Relaxed structures from a DFT study of an O vacancy near the interface of amorphous HfO2 on amorphous In2O3

They can include metastable forms and reference structures, such as a clean host or a free molecule. Learned potentials proposed many of the starting structures, and made any amorphous part.

A periodic cell (Hf40In52O157, charge +2), relaxed in r2SCAN:
249
Lattice="11 0 0 0 11 0 0 0 26.2338" pbc="T T T"
O 10.91 9.533 0.003
Hf 7.731 8.2 0.186
Hf 5.561 5.544 0.287
O 9.544 7.185 0.256
O 5.868 9.522 0.256
O 0.016 4.614 0.422
In 9.883 0.281 0.619
O 1.107 0.881 0.576
In 1.823 5.742 0.553
O 3.889 6.518 0.56
O 7.779 0.895 0.738
O 2.745 3.728 1.003
O 2.814 9.696 1.122
In 5.764 0.409 1.372
In 0.794 2.96 1.447
In 4.37 8.353 1.44
O 3.811 1.315 1.593
O 6.518 7.279 1.653
O 8.706 9.359 1.655
In 10.726 8.336 1.847
O 9.96 2.013 1.912
In 8.001 2.911 2.026
O 5.61 4.694 2.083
O 1.499 7.257 2.103
In 2.151 0.183 2.431
O 6.156 2.102 2.589
In 4.223 3.163 2.626
O 1.028 4.761 2.931
O 0.218 10.216 3.035
O 8.294 4.741 3.151
O 5.658 10.237 3.221
O 1.423 1.966 3.34
In 7.506 9.229 3.297
In 6.512 6.016 3.426
O 4.3 7.561 3.43
In 10.217 5.399 3.682
In 2.419 6.46 3.775
O 10.108 7.543 3.806
In 10.341 1.411 3.938
O 8.308 1.99 4.066
O 3.495 4.58 4.183
In 6.413 1.007 4.507
O 4.416 2.145 4.517
O 7.141 7.655 4.508
O 2.672 10.52 4.53
In 1.581 3.632 4.704
O 10.454 3.415 4.812
In 4.318 9.088 4.912
In 0.743 9.426 4.914
O 7.967 10.44 4.918
O 2.288 8.02 5.31
In 8.302 3.646 5.415
O 6.446 5.13 5.4
O 1.239 5.584 5.607
In 8.895 7.545 5.644
O 10.781 0.398 5.719
O 9.255 5.533 5.736
In 3.308 1.02 5.85
In 4.861 3.824 5.762
O 5.128 10.885 6.09
O 6.7 2.478 6.154
O 1.791 2.369 6.44
O 10.394 8.812 6.48
In 9.028 10.498 6.657
O 4.685 8.106 6.757
In 2.629 6.692 6.992
In 10.729 4.989 7.104
In 6.008 6.422 7.13
O 4.202 5.267 7.205
O 4.223 2.416 7.318
O 7.626 7.884 7.282
O 9.578 3.105 7.404
In 0.14 1.657 7.512
In 5.955 1.339 7.731
O 7.428 10.819 8.028
O 1.586 4.913 8.131
In 5.774 9.317 8.223
O 10.188 6.563 8.448
O 10.26 10.946 8.384
In 2.954 3.474 8.526
O 7.315 5.067 8.574
O 1.769 7.619 8.612
In 0.115 8.825 8.622
O 4.435 0.001 8.91
In 8.225 7.023 9.155
O 5.9 7.406 9.15
O 1.479 1.968 9.279
In 8.627 3.413 9.319
O 6.529 2.313 9.526
O 10.478 4.213 9.838
In 0.835 5.901 9.807
O 9.383 8.805 9.757
In 2.551 0.257 9.9
In 8.577 10.762 9.976
In 5.982 4.451 10.115
O 3.993 4.092 10.172
O 1.257 9.786 10.373
O 6.47 9.874 10.378
O 9.271 1.725 10.582
In 5.525 0.759 10.761
In 0.271 2.792 11.099
O 7.789 4.166 11.249
O 7.85 7.196 11.24
In 5.623 7.865 11.191
O 3.495 7.325 11.277
O 0.371 7.077 11.443
O 3.603 1.057 11.467
O 1.62 4.668 11.521
O 5.695 5.775 11.749
In 9.594 8.194 11.868
In 1.918 8.492 11.915
In 3.625 5.323 11.988
O 8.877 10.205 12.062
O 6.716 1.023 12.383
In 8.201 2.498 12.402
O 0.926 1.548 12.721
O 10.165 3.639 12.828
In 7.647 5.713 12.773
In 0.173 5.456 12.984
In 2.972 2.229 13.111
O 4.413 3.657 13.14
O 5.772 8.687 13.125
O 0.154 8.984 13.276
O 9.449 6.725 13.447
In 7.132 10.213 13.359
O 3.083 9.053 13.546
In 10.29 10.852 13.486
O 9.213 1.555 14.003
O 7.171 3.467 14.112
O 1.547 3.924 14.208
O 3.961 6.071 14.165
O 3.612 1.006 14.645
Hf 0.081 2.62 14.591
O 6.694 5.996 14.592
O 0.767 6.428 14.744
Hf 4.489 8.091 14.726
O 8.793 9.376 14.674
Hf 5.365 4.317 14.82
In 2.218 10.427 14.823
O 0.464 0.532 15.128
O 6.875 0.374 15.161
Hf 10.439 7.994 15.174
Hf 2.416 5.508 15.536
Hf 7.917 2.235 15.62
O 9.657 3.645 15.626
O 1.188 8.826 15.716
O 6.2 8.448 15.759
O 3.563 3.853 15.919
O 3.855 9.746 16.076
Hf 4.903 0.63 16.22
O 5.886 2.627 16.244
O 9.211 6.545 16.271
O 3.333 7.192 16.324
Hf 7.129 6.847 16.452
Hf 8.079 10.096 16.53
O 9.13 0.856 16.583
O 0.883 2.448 16.58
O 5.672 5.377 16.721
O 10.034 9.361 16.909
Hf 9.385 4.747 17.291
Hf 0.085 0.784 17.418
O 1.729 5.066 17.374
Hf 2.274 8.542 17.396
O 8.025 3.248 17.468
O 6.24 10.726 17.487
O 3.659 1.186 17.645
Hf 2.554 3.131 17.66
O 7.799 8.382 17.751
O 1.526 10.433 17.859
Hf 6.23 4.011 18.016
O 0.663 7.496 18.115
O 7.647 5.629 18.243
O 4.386 3.467 18.55
O 10.601 4.47 18.787
Hf 9.941 8.627 18.832
O 8.483 10.387 18.808
O 1.486 1.688 18.947
O 10.071 1.585 19.033
Hf 6.567 9.681 19.139
O 3.16 9.054 19.21
Hf 2.922 0.164 19.388
Hf 1.206 5.842 19.372
O 5.828 7.845 19.375
O 2.123 3.907 19.642
O 3.148 6.279 19.567
O 9.057 7.201 19.894
O 4.961 10.728 19.914
Hf 0.234 2.949 20.14
O 6.126 4.489 20.083
Hf 7.146 6.415 20.217
O 10.521 9.925 20.236
Hf 8.94 0.618 20.424
Hf 4.088 3.689 20.527
Hf 4.03 7.673 20.516
O 7.208 1.816 20.584
O 0.506 7.441 20.632
O 3.673 1.72 20.779
O 7.196 10.257 21.053
O 0.291 4.932 21.186
O 1.938 10.77 21.215
O 9.584 2.504 21.338
O 8.429 5.149 21.293
Hf 5.629 0.794 21.531
O 5.489 6.667 21.53
Hf 0.865 9.112 21.726
Hf 7.459 3.498 21.835
Hf 9.906 6.546 21.836
O 1.098 2.486 21.996
O 3.21 4.749 21.989
O 7.813 7.615 21.981
O 2.795 8.067 22.049
O 5.378 2.87 22.148
O 9.346 0.138 22.363
O 10.03 8.542 22.627
O 4.272 10.938 22.727
Hf 2.488 1.082 22.825
Hf 8.063 9.578 22.877
Hf 1.331 4.469 23.026
O 6.482 4.787 23.215
O 0.652 6.478 23.219
Hf 10.255 1.801 23.28
Hf 6.529 6.809 23.383
O 6.805 0.334 23.507
O 8.232 2.785 23.508
Hf 4.461 4.411 23.617
O 6.198 8.838 23.664
O 0.838 0.612 23.831
O 3.005 2.844 23.82
O 1.181 9.056 23.811
O 9.204 6.31 23.888
O 10.77 3.675 24.007
O 4.606 6.44 24.024
Hf 2.658 7.333 24.013
O 2.512 5.255 24.517
Hf 5.063 10.331 24.53
Hf 10.498 7.9 24.667
O 8.627 9.055 24.791
O 3.171 0.448 24.867
O 3.556 8.935 24.909
O 9.395 1.138 25.012
Hf 7.471 1.79 25.101
In 9.437 4.783 25.325
O 6.929 6.587 25.434
O 4.986 3.911 25.523
Hf 1.819 10.101 25.549
O 5.517 1.165 25.571
O 1.306 7.42 25.61
In 3.55 2.261 25.872
O 7.894 3.616 26.189

A periodic cell (Hf40In52O157, charge +1, net moment 1 μB), relaxed in r2SCAN:
249
Lattice="11 0 0 0 11 0 0 0 26.2338" pbc="T T T"
O 10.907 9.524 -0.002
Hf 7.726 8.194 0.189
O 5.868 9.518 0.239
Hf 5.544 5.551 0.287
O 9.539 7.178 0.251
O 0.012 4.612 0.414
In 9.877 0.275 0.62
O 1.102 0.873 0.569
In 1.813 5.747 0.588
O 3.877 6.534 0.552
O 7.771 0.891 0.732
O 2.739 3.729 0.996
O 2.819 9.698 1.114
In 5.759 0.405 1.369
In 0.788 2.957 1.442
In 4.375 8.357 1.464
O 3.805 1.316 1.583
O 6.503 7.277 1.647
O 8.699 9.36 1.645
O 9.947 2.014 1.898
In 10.72 8.341 1.863
In 7.986 2.915 2.028
O 5.593 4.694 2.076
O 1.501 7.273 2.116
In 2.149 0.182 2.431
O 6.143 2.097 2.587
In 4.213 3.155 2.637
O 1.023 4.77 2.917
O 0.21 10.216 3.036
O 8.271 4.749 3.127
O 5.653 10.217 3.193
O 1.409 1.97 3.323
In 7.509 9.225 3.299
In 6.488 6.015 3.434
O 4.298 7.544 3.441
In 10.195 5.392 3.664
In 2.403 6.466 3.799
O 10.056 7.523 3.772
In 10.326 1.418 3.928
O 8.293 2.001 4.061
O 3.493 4.574 4.178
In 6.398 1 4.511
O 4.401 2.123 4.531
O 7.123 7.656 4.512
O 2.684 10.528 4.502
In 1.575 3.635 4.696
O 10.442 3.425 4.786
In 4.315 9.08 4.922
In 0.764 9.48 4.941
O 7.964 10.452 4.905
O 2.284 8.039 5.321
In 8.297 3.642 5.43
O 6.435 5.115 5.402
O 1.247 5.595 5.601
In 8.89 7.549 5.641
O 10.779 0.419 5.712
O 9.248 5.534 5.728
In 4.848 3.807 5.769
In 3.295 0.998 5.891
O 5.132 10.857 6.085
O 6.697 2.466 6.161
O 1.798 2.407 6.437
O 10.384 8.828 6.465
In 9.025 10.515 6.649
O 4.67 8.072 6.763
In 2.639 6.715 7.009
In 10.732 5.003 7.095
In 6.007 6.4 7.143
O 4.192 5.248 7.217
O 4.226 2.405 7.339
O 7.613 7.882 7.278
O 9.584 3.117 7.401
In 0.16 1.666 7.516
In 5.964 1.336 7.749
O 7.432 10.81 8.031
O 1.582 4.942 8.135
In 5.782 9.305 8.209
O 10.189 6.582 8.427
O 10.253 10.96 8.382
In 2.961 3.507 8.52
O 7.316 5.071 8.58
O 1.774 7.643 8.635
In 0.134 8.876 8.615
O 4.478 10.988 8.914
In 8.234 7.034 9.151
O 5.906 7.407 9.16
O 1.473 2.016 9.297
In 8.629 3.412 9.317
O 6.545 2.314 9.545
In 2.555 0.267 9.828
In 0.82 5.931 9.801
O 9.401 8.807 9.762
O 10.453 4.256 9.856
In 8.58 10.762 9.971
In 5.991 4.45 10.126
O 4 4.107 10.178
O 1.241 9.83 10.41
O 6.496 9.868 10.407
O 9.287 1.727 10.596
In 5.528 0.742 10.775
In 0.282 2.82 11.079
O 7.863 7.202 11.243
In 5.642 7.876 11.201
O 7.795 4.167 11.261
O 3.516 7.338 11.294
O 3.589 1.042 11.447
O 1.623 4.675 11.52
O 0.39 7.09 11.46
O 5.704 5.781 11.762
In 9.608 8.2 11.866
In 1.937 8.515 11.903
In 3.631 5.329 11.981
O 8.904 10.215 12.07
O 6.718 1.017 12.401
In 8.205 2.493 12.402
O 0.913 1.538 12.708
O 10.178 3.637 12.835
In 7.66 5.718 12.77
In 0.181 5.46 12.98
In 2.986 2.212 13.092
O 4.412 3.656 13.142
O 5.783 8.69 13.15
O 0.149 9.007 13.29
In 10.414 10.941 13.328
O 9.461 6.728 13.447
In 7.169 10.207 13.368
O 3.077 9.056 13.559
O 9.222 1.54 14
O 7.17 3.464 14.114
O 1.557 3.908 14.21
O 3.97 6.064 14.174
O 3.614 1.004 14.645
Hf 0.079 2.624 14.601
O 6.715 5.991 14.595
O 0.772 6.43 14.74
Hf 4.484 8.086 14.725
O 8.739 9.298 14.715
Hf 5.367 4.319 14.816
In 2.215 10.424 14.841
O 0.462 0.531 15.115
O 6.879 0.374 15.168
Hf 10.432 8.014 15.159
Hf 2.412 5.505 15.534
Hf 7.918 2.233 15.614
O 9.659 3.651 15.627
O 1.186 8.819 15.728
O 6.156 8.426 15.804
O 3.566 3.853 15.926
O 3.848 9.748 16.088
Hf 4.905 0.625 16.217
O 5.887 2.626 16.245
O 9.231 6.551 16.282
O 3.324 7.185 16.327
Hf 7.137 6.849 16.445
Hf 8.089 10.104 16.529
O 9.128 0.869 16.588
O 0.877 2.438 16.588
O 5.675 5.379 16.717
O 10.059 9.418 16.924
Hf 9.389 4.751 17.29
Hf 0.079 0.761 17.41
O 1.72 5.06 17.372
Hf 2.274 8.533 17.401
O 8.024 3.252 17.463
O 6.239 10.721 17.487
O 3.664 1.187 17.645
Hf 2.553 3.126 17.657
O 7.825 8.385 17.75
O 1.543 10.431 17.857
Hf 6.229 4.011 18.009
O 0.658 7.496 18.128
O 7.648 5.631 18.241
O 4.386 3.468 18.55
O 10.598 4.463 18.791
Hf 9.933 8.627 18.823
O 8.476 10.392 18.815
O 10.077 1.571 19.034
O 1.489 1.68 18.951
Hf 6.566 9.678 19.136
O 3.164 9.049 19.216
Hf 2.924 0.161 19.386
Hf 1.203 5.837 19.375
O 5.833 7.84 19.372
O 2.123 3.902 19.639
O 3.145 6.279 19.563
O 9.064 7.193 19.894
O 4.964 10.727 19.913
Hf 0.237 2.939 20.136
O 6.13 4.483 20.081
Hf 7.15 6.41 20.215
O 10.519 9.913 20.235
Hf 8.939 0.614 20.425
Hf 4.09 3.681 20.525
Hf 4.032 7.666 20.519
O 7.208 1.81 20.583
O 0.515 7.429 20.647
O 3.672 1.715 20.78
O 7.193 10.251 21.054
O 0.292 4.925 21.187
O 1.938 10.762 21.214
O 9.585 2.499 21.335
O 8.431 5.144 21.292
Hf 5.631 0.787 21.535
O 5.492 6.661 21.528
Hf 0.865 9.105 21.729
Hf 7.459 3.493 21.832
Hf 9.907 6.541 21.838
O 1.098 2.48 21.993
O 3.21 4.744 21.982
O 7.814 7.611 21.977
O 5.379 2.863 22.146
O 2.797 8.057 22.053
O 9.345 0.132 22.362
O 10.03 8.537 22.628
O 4.27 10.932 22.724
Hf 2.488 1.076 22.823
Hf 8.062 9.572 22.876
Hf 1.331 4.463 23.026
O 6.482 4.782 23.209
O 0.643 6.467 23.227
Hf 10.252 1.796 23.279
Hf 6.537 6.802 23.384
O 6.802 0.327 23.502
O 8.23 2.775 23.502
Hf 4.459 4.41 23.614
O 6.194 8.832 23.653
O 0.835 0.606 23.824
O 3.004 2.84 23.815
O 1.179 9.047 23.813
O 9.191 6.305 23.883
O 10.766 3.67 24.004
O 4.611 6.437 24.023
Hf 2.657 7.325 24.021
O 2.518 5.249 24.506
Hf 5.061 10.323 24.531
Hf 10.495 7.894 24.672
O 8.62 9.046 24.788
O 3.167 0.446 24.862
O 3.553 8.934 24.901
O 9.392 1.129 25.008
Hf 7.468 1.787 25.102
In 9.432 4.783 25.326
O 6.926 6.579 25.434
O 4.984 3.912 25.519
O 5.513 1.163 25.563
O 1.303 7.406 25.612
Hf 1.817 10.099 25.552
In 3.549 2.262 25.871
O 7.894 3.606 26.18

A periodic cell (Hf40In52O157, charge +1, net moment 1 μB), relaxed in r2SCAN:
249
Lattice="11 0 0 0 11 0 0 0 26.2338" pbc="T T T"
O 9.54 7.149 0.245
Hf 7.725 8.149 0.191
Hf 5.636 5.47 0.319
O 5.848 9.466 0.268
O 0.014 4.589 0.422
In 1.843 5.698 0.509
O 3.937 6.432 0.505
In 9.861 0.253 0.621
O 1.087 0.852 0.569
O 7.757 0.879 0.735
O 2.741 3.689 1
O 2.785 9.675 1.104
In 5.751 0.355 1.386
In 0.784 2.935 1.448
In 4.304 8.287 1.359
O 3.801 1.276 1.593
O 6.566 7.153 1.619
O 8.693 9.338 1.644
In 10.741 8.301 1.843
O 9.94 1.99 1.904
In 7.973 2.874 2.042
O 5.606 4.616 2.112
O 1.528 7.218 2.051
In 2.135 0.158 2.429
O 6.139 2.038 2.612
In 4.21 3.091 2.668
O 1.031 4.735 2.938
O 0.207 10.184 3.033
O 8.281 4.698 3.147
O 5.663 10.197 3.244
O 1.409 1.946 3.323
O 4.293 7.49 3.346
In 7.524 9.208 3.308
In 6.501 5.965 3.439
In 10.201 5.358 3.67
In 2.398 6.405 3.749
O 10.083 7.494 3.757
In 10.329 1.39 3.931
O 8.293 1.954 4.076
O 3.502 4.51 4.194
In 6.409 0.956 4.538
O 7.139 7.616 4.483
O 2.688 10.509 4.5
O 4.418 2.039 4.581
In 1.571 3.597 4.716
O 10.439 3.389 4.792
In 4.283 9.024 4.814
In 0.763 9.461 4.942
O 7.949 10.399 4.956
O 2.271 7.995 5.241
In 8.312 3.612 5.438
O 6.444 5.06 5.41
O 1.251 5.564 5.6
In 8.909 7.538 5.62
O 10.779 0.407 5.721
O 9.258 5.521 5.725
In 4.853 3.752 5.789
In 3.296 0.93 5.952
O 6.715 2.416 6.182
O 5.125 10.723 6.16
O 1.816 2.387 6.447
O 10.389 8.82 6.471
O 4.639 7.938 6.623
In 9.033 10.505 6.686
In 2.652 6.682 6.961
In 10.734 5.026 7.117
In 6.026 6.356 7.144
O 4.207 5.194 7.243
O 7.601 7.884 7.218
O 4.235 2.351 7.379
O 9.582 3.143 7.418
In 0.166 1.684 7.528
In 6.007 1.356 7.817
In 5.713 9.335 7.905
O 1.594 4.944 8.135
O 7.423 10.778 8.093
O 10.173 6.596 8.446
O 10.253 10.991 8.391
In 2.982 3.518 8.534
O 7.29 5.154 8.604
O 1.781 7.637 8.57
In 0.164 8.897 8.622
O 4.592 10.96 8.968
In 8.218 7.134 9.14
O 5.915 7.628 9.118
O 1.499 2.019 9.299
In 8.657 3.486 9.345
O 6.584 2.384 9.561
In 2.619 0.273 9.786
In 0.846 5.955 9.8
O 9.417 8.859 9.754
O 10.505 4.263 9.864
In 8.606 10.815 10.015
O 4.01 4.116 10.201
In 5.997 4.479 10.161
O 1.301 9.833 10.349
O 9.293 1.792 10.598
In 5.559 0.847 10.82
O 6.596 10.011 10.818
In 0.317 2.814 11.098
O 7.858 7.284 11.232
In 5.618 7.982 11.172
O 7.815 4.258 11.275
O 3.506 7.386 11.254
O 3.602 1.074 11.419
O 0.388 7.129 11.442
O 1.642 4.729 11.528
O 5.697 5.869 11.725
In 9.62 8.252 11.866
In 1.935 8.555 11.903
In 3.637 5.389 11.991
O 8.963 10.284 12.084
In 8.258 2.591 12.425
O 6.688 1.228 12.476
O 0.985 1.624 12.757
O 10.2 3.673 12.834
In 7.625 5.829 12.771
In 0.189 5.499 12.974
In 3.021 2.245 13.069
O 4.436 3.697 13.133
O 5.798 8.658 13.182
In 7.084 10.283 13.18
O 0.179 9.006 13.298
O 9.46 6.764 13.442
O 3.107 9.061 13.549
In 10.236 10.829 13.623
O 9.241 1.604 14.021
O 7.2 3.53 14.164
O 1.556 3.989 14.228
O 3.956 6.093 14.167
O 3.636 1.019 14.62
Hf 0.121 2.651 14.58
O 6.662 6.051 14.596
Hf 4.516 8.103 14.736
O 8.793 9.374 14.652
Hf 5.378 4.334 14.824
O 0.768 6.45 14.76
In 2.233 10.443 14.798
O 6.878 0.361 15.129
O 0.491 0.555 15.154
Hf 10.444 7.996 15.173
Hf 2.42 5.522 15.534
Hf 7.924 2.232 15.615
O 9.68 3.65 15.639
O 1.191 8.855 15.716
O 6.206 8.465 15.822
O 3.574 3.866 15.926
O 3.855 9.763 16.074
Hf 4.914 0.636 16.2
O 5.89 2.622 16.248
O 9.202 6.543 16.27
O 3.341 7.201 16.341
Hf 7.128 6.849 16.469
Hf 8.057 10.082 16.491
O 9.129 0.836 16.57
O 0.896 2.465 16.587
O 5.681 5.369 16.729
O 10.023 9.353 16.89
Hf 9.391 4.745 17.284
Hf 0.086 0.798 17.409
O 1.733 5.074 17.377
Hf 2.269 8.552 17.382
O 8.034 3.24 17.47
O 6.247 10.742 17.482
O 3.654 1.185 17.631
Hf 2.562 3.14 17.654
O 7.82 8.383 17.767
O 1.503 10.438 17.878
Hf 6.239 3.996 18.016
O 0.657 7.501 18.108
O 7.649 5.622 18.25
O 4.394 3.455 18.555
O 10.604 4.469 18.786
Hf 9.923 8.633 18.813
O 8.483 10.396 18.807
O 1.487 1.697 18.949
O 10.068 1.588 19.033
Hf 6.571 9.689 19.127
O 3.165 9.066 19.193
Hf 2.921 0.173 19.374
Hf 1.207 5.845 19.361
O 5.833 7.851 19.355
O 2.127 3.911 19.641
O 3.146 6.286 19.561
O 9.061 7.201 19.895
O 4.962 10.731 19.91
Hf 0.233 2.949 20.136
O 6.132 4.476 20.086
Hf 7.148 6.412 20.207
O 10.506 9.92 20.238
Hf 8.943 0.61 20.424
Hf 4.09 3.683 20.526
Hf 4.029 7.687 20.493
O 7.207 1.809 20.588
O 0.509 7.435 20.628
O 3.669 1.716 20.782
O 7.193 10.251 21.054
O 0.286 4.923 21.184
O 1.931 10.77 21.207
O 9.583 2.498 21.344
O 8.431 5.143 21.284
Hf 5.628 0.788 21.53
O 5.484 6.667 21.493
Hf 0.857 9.11 21.713
Hf 7.455 3.497 21.832
Hf 9.908 6.537 21.827
O 1.094 2.48 21.994
O 3.201 4.734 21.986
O 7.807 7.604 21.985
O 2.795 8.083 22.029
O 5.375 2.86 22.151
O 9.338 0.131 22.37
O 10.025 8.532 22.622
O 4.268 10.932 22.727
Hf 2.479 1.074 22.819
Hf 8.061 9.566 22.877
Hf 1.326 4.455 23.017
O 6.467 4.792 23.194
O 0.675 6.476 23.194
Hf 10.243 1.798 23.284
Hf 6.485 6.815 23.359
O 6.799 0.332 23.516
O 8.219 2.788 23.516
Hf 4.452 4.402 23.615
O 6.178 8.843 23.641
O 0.827 0.609 23.83
O 3.002 2.83 23.816
O 1.173 9.054 23.799
O 9.242 6.285 23.883
O 4.564 6.445 23.943
O 10.766 3.668 24.009
Hf 2.64 7.324 23.984
O 2.505 5.238 24.516
Hf 5.047 10.318 24.527
Hf 10.492 7.882 24.66
O 8.609 9.022 24.786
O 3.159 0.435 24.861
O 3.544 8.917 24.911
O 9.378 1.138 25.02
Hf 7.45 1.78 25.102
In 9.429 4.771 25.336
O 6.912 6.566 25.39
O 5.002 3.878 25.505
Hf 1.795 10.097 25.538
O 5.505 1.129 25.585
O 1.3 7.398 25.593
In 3.554 2.243 25.874
O 7.851 3.632 26.203
O 10.892 9.507 26.227

A periodic cell (Hf40In52O157, charge +2), relaxed in r2SCAN:
249
Lattice="11 0 0 0 11 0 0 0 26.2338" pbc="T T T"
Hf 7.731 8.153 0.189
Hf 5.656 5.463 0.318
O 9.548 7.157 0.251
O 5.851 9.469 0.288
O 0.019 4.59 0.428
In 1.851 5.694 0.485
O 3.95 6.416 0.515
In 9.867 0.26 0.621
O 1.093 0.864 0.575
O 7.767 0.881 0.738
O 2.748 3.69 1.006
O 2.775 9.678 1.112
In 4.291 8.286 1.331
In 5.758 0.36 1.388
In 0.791 2.937 1.45
O 3.808 1.276 1.601
O 6.588 7.149 1.625
O 8.699 9.334 1.657
In 10.745 8.296 1.825
O 9.953 1.99 1.919
In 7.99 2.877 2.039
O 1.527 7.208 2.042
O 5.627 4.616 2.119
In 2.136 0.161 2.428
O 6.157 2.043 2.609
In 4.222 3.102 2.652
O 1.038 4.731 2.951
O 0.212 10.189 3.026
O 8.311 4.696 3.169
O 1.424 1.944 3.339
O 4.293 7.511 3.333
In 7.512 9.212 3.303
O 5.659 10.217 3.274
In 6.532 5.964 3.432
In 10.227 5.37 3.696
In 2.418 6.399 3.726
O 10.143 7.523 3.8
In 10.345 1.385 3.941
O 8.309 1.954 4.084
O 3.505 4.515 4.199
In 6.429 0.969 4.531
O 7.155 7.617 4.482
O 2.668 10.499 4.534
O 4.444 2.065 4.559
In 1.578 3.596 4.724
O 10.454 3.381 4.82
In 4.281 9.029 4.808
In 0.726 9.393 4.903
O 7.942 10.394 4.964
O 2.269 7.975 5.229
In 8.319 3.616 5.431
O 6.459 5.077 5.412
O 1.244 5.551 5.611
In 8.908 7.534 5.628
O 10.77 0.383 5.726
O 9.267 5.521 5.736
In 4.87 3.773 5.779
In 3.314 0.961 5.892
O 6.715 2.426 6.181
O 5.102 10.753 6.185
O 1.803 2.334 6.442
O 10.391 8.807 6.486
O 4.638 7.969 6.625
In 9.023 10.488 6.692
In 2.649 6.671 6.949
In 10.732 5.017 7.131
In 6.023 6.378 7.139
O 4.214 5.209 7.231
O 7.609 7.883 7.228
O 4.222 2.363 7.348
O 9.571 3.134 7.42
In 0.136 1.672 7.517
In 5.982 1.357 7.803
In 5.679 9.353 7.946
O 1.6 4.924 8.135
O 7.398 10.781 8.081
O 10.245 10.977 8.391
In 2.977 3.494 8.536
O 10.178 6.591 8.464
O 7.286 5.151 8.6
O 1.78 7.631 8.552
In 0.133 8.846 8.629
O 4.514 10.979 8.977
In 8.209 7.122 9.145
O 5.894 7.622 9.11
O 1.499 1.977 9.276
In 8.646 3.479 9.346
O 6.559 2.375 9.551
O 10.515 4.237 9.836
In 0.863 5.936 9.805
O 9.393 8.857 9.754
In 2.594 0.278 9.906
In 8.576 10.808 10.017
O 4 4.113 10.189
In 5.986 4.478 10.153
O 1.292 9.803 10.342
O 9.277 1.783 10.587
O 6.568 10.014 10.746
In 5.548 0.854 10.828
In 0.3 2.806 11.101
O 7.844 7.278 11.228
O 3.49 7.377 11.244
In 5.608 7.979 11.168
O 7.807 4.249 11.264
O 0.37 7.119 11.427
O 3.609 1.123 11.466
O 1.637 4.721 11.524
O 5.69 5.868 11.712
In 9.603 8.244 11.87
In 1.918 8.528 11.922
In 3.635 5.386 11.996
O 8.941 10.272 12.081
In 8.249 2.588 12.428
O 6.7 1.205 12.469
O 0.969 1.603 12.734
O 10.192 3.668 12.825
In 7.614 5.819 12.77
In 0.176 5.492 12.972
In 2.991 2.289 13.124
O 4.449 3.704 13.127
O 5.792 8.671 13.164
In 7.089 10.279 13.216
O 0.17 8.997 13.283
O 9.449 6.754 13.435
O 3.107 9.07 13.54
In 10.241 10.829 13.604
O 9.238 1.598 14.017
O 7.204 3.533 14.157
O 1.568 3.955 14.207
O 3.945 6.099 14.155
O 3.627 1.027 14.633
Hf 0.107 2.641 14.586
O 6.649 6.056 14.589
Hf 4.515 8.106 14.734
O 8.798 9.377 14.651
Hf 5.38 4.335 14.827
O 0.762 6.434 14.75
In 2.235 10.445 14.802
O 6.88 0.364 15.133
O 0.487 0.553 15.141
Hf 10.441 7.995 15.177
Hf 2.421 5.522 15.533
Hf 7.924 2.233 15.617
O 9.68 3.652 15.634
O 1.192 8.847 15.704
O 6.211 8.47 15.803
O 3.573 3.868 15.916
O 3.859 9.761 16.068
Hf 4.915 0.638 16.206
O 5.892 2.625 16.244
O 9.2 6.543 16.263
O 3.342 7.2 16.333
Hf 7.128 6.854 16.468
Hf 8.062 10.084 16.498
O 9.132 0.84 16.57
O 0.895 2.462 16.58
O 5.684 5.372 16.728
O 10.024 9.348 16.889
Hf 9.391 4.747 17.286
Hf 0.087 0.8 17.414
O 1.734 5.072 17.372
Hf 2.268 8.552 17.38
O 8.036 3.243 17.468
O 6.249 10.743 17.483
O 3.658 1.188 17.635
Hf 2.562 3.14 17.656
O 7.815 8.384 17.763
O 1.508 10.439 17.866
Hf 6.241 4.001 18.019
O 0.659 7.499 18.101
O 7.652 5.625 18.248
O 4.394 3.463 18.55
O 10.605 4.471 18.784
Hf 9.929 8.633 18.819
O 8.488 10.394 18.807
O 1.487 1.697 18.945
O 10.068 1.591 19.034
Hf 6.573 9.69 19.131
O 3.162 9.066 19.189
Hf 2.922 0.172 19.375
Hf 1.208 5.846 19.36
O 5.834 7.852 19.355
O 2.127 3.911 19.64
O 3.147 6.285 19.559
O 9.059 7.206 19.896
O 4.962 10.73 19.911
Hf 0.233 2.952 20.137
O 6.133 4.48 20.085
Hf 7.149 6.415 20.208
O 10.513 9.926 20.236
Hf 8.944 0.614 20.426
Hf 4.091 3.688 20.524
Hf 4.03 7.688 20.49
O 7.209 1.814 20.59
O 0.507 7.44 20.62
O 3.675 1.719 20.778
O 7.195 10.256 21.056
O 0.287 4.927 21.183
O 1.935 10.774 21.208
O 9.585 2.501 21.346
O 8.431 5.147 21.286
Hf 5.627 0.794 21.526
O 5.485 6.67 21.494
Hf 0.86 9.114 21.71
Hf 7.458 3.501 21.836
Hf 9.91 6.54 21.826
O 1.096 2.482 21.994
O 3.203 4.737 21.988
O 7.809 7.608 21.988
O 2.798 8.088 22.026
O 5.377 2.866 22.151
O 9.343 0.134 22.372
O 10.029 8.535 22.621
O 4.274 10.937 22.73
Hf 2.483 1.078 22.819
Hf 8.065 9.569 22.879
Hf 1.33 4.46 23.015
O 6.47 4.796 23.201
O 0.683 6.482 23.19
Hf 10.249 1.8 23.284
Hf 6.482 6.82 23.357
O 6.806 0.337 23.525
O 8.225 2.796 23.522
Hf 4.455 4.404 23.616
O 6.185 8.848 23.654
O 0.834 0.613 23.836
O 3.006 2.833 23.819
O 1.179 9.059 23.797
O 9.254 6.288 23.888
O 4.563 6.448 23.944
O 10.774 3.67 24.011
Hf 2.644 7.33 23.978
O 2.505 5.242 24.52
Hf 5.052 10.325 24.526
Hf 10.497 7.885 24.655
O 8.619 9.029 24.789
O 3.165 0.437 24.864
O 3.55 8.917 24.925
O 9.385 1.148 25.024
Hf 7.455 1.78 25.099
In 9.436 4.767 25.333
O 6.916 6.574 25.391
O 5.005 3.878 25.509
Hf 1.796 10.102 25.533
O 5.51 1.131 25.593
O 1.305 7.406 25.592
In 3.557 2.244 25.873
O 7.852 3.643 26.212
O 10.897 9.515 26.23
